Relaxed structures: F-43m CuBr(110) on Pm-3m PbTiO3(110)

1 cell of CuBr(110) on 1 of PbTiO3(110), with [1-10] along [001]; the film is strained by −1.2% and −1.2% in the plane and +1.4% along its normal. The learned potential PET-MAD placed the film on the substrate, for up to three pairs of terminations. DFT then relaxed up to 6 Å on each side of the interface, with the rest of the substrate held and the rest of the film rigid, and the same atoms of each slab alone.

The interface (12 Br, 12 Cu, 21 O, 7 Pb and 7 Ti atoms), relaxed in r2SCAN+rVV10:
59
Lattice="3.9296 0 0 0 5.5573 0 0 0 57.6" pbc="T T F"
O 1.977 3.833 7.134
Pb 0.018 4.952 7.593
O 0.009 2.857 8.589
Ti 1.98 2.837 8.768
O 1.974 1.226 9.744
O 1.962 4.083 10.04
Ti 2.053 0.149 11.244
O 3.922 5.512 11.383
Pb 0.044 3.034 11.46
O 1.965 1.389 12.703
O 1.965 4.168 12.703
Pb 0 0 14.092
O 0 2.779 14.092
Ti 1.965 2.779 14.092
O 1.965 1.389 15.481
O 1.965 4.168 15.481
O 0 0 16.871
Ti 1.965 0 16.871
Pb 0 2.779 16.871
O 1.965 1.389 18.26
O 1.965 4.168 18.26
Pb 0 0 19.649
O 0 2.779 19.649
Ti 1.965 2.779 19.649
O 1.944 4.145 21.001
O 1.951 1.383 21.095
Pb 0.049 2.948 22.311
O 3.907 5.451 22.401
Ti 2.022 0.088 22.486
O 1.949 3.978 23.663
O 1.937 1.111 24.038
Ti 2.04 2.803 25.017
O 3.917 2.709 25.132
Pb 0.047 5.28 25.642
O 1.954 4.078 26.441
Cu 1.947 2.879 27.935
Br 3.916 1.383 28.261
Br 1.956 4.07 30.139
Cu 3.922 5.492 30.206
Br 3.917 1.294 32.209
Cu 1.952 2.728 32.15
Br 1.952 4.046 34.197
Cu 3.918 5.471 34.197
Br 3.917 1.267 36.213
Cu 1.954 2.693 36.213
Br 1.952 4.046 38.229
Cu 3.918 5.471 38.228
Br 3.917 1.267 40.245
Cu 1.954 2.693 40.244
Br 1.952 4.046 42.261
Cu 3.918 5.471 42.26
Br 3.917 1.267 44.277
Cu 1.954 2.693 44.276
Br 1.954 4.237 46.125
Cu 3.922 0.039 46.571
Br 3.916 1.714 48.244
Cu 1.949 3.351 48.358
Cu 3.926 5.005 49.153
Br 1.96 4.441 50.444

The strained slab of F-43m CuBr(110) alone (12 Br and 12 Cu atoms), relaxed in r2SCAN+rVV10:
24
Lattice="3.9296 0 0 0 5.5573 0 0 0 35.84" pbc="T T F"
Br 3.919 1.636 6.712
Cu 1.955 2.203 8.004
Cu 3.908 0.549 8.799
Br 1.946 4.468 8.914
Cu 1.951 2.793 10.586
Br 3.913 1.434 11.031
Br 1.946 4.022 12.881
Cu 3.912 5.448 12.88
Br 3.911 1.244 14.897
Cu 1.948 2.669 14.896
Br 1.946 4.022 16.913
Cu 3.912 5.448 16.912
Br 3.911 1.244 18.929
Cu 1.948 2.669 18.928
Br 1.946 4.022 20.945
Cu 3.912 5.448 20.944
Br 3.911 1.244 22.961
Cu 1.948 2.669 22.96
Br 1.948 4.213 24.809
Cu 3.916 0.015 25.255
Br 3.91 1.69 26.928
Cu 1.943 3.328 27.042
Cu 3.921 4.982 27.837
Br 1.954 4.417 29.128
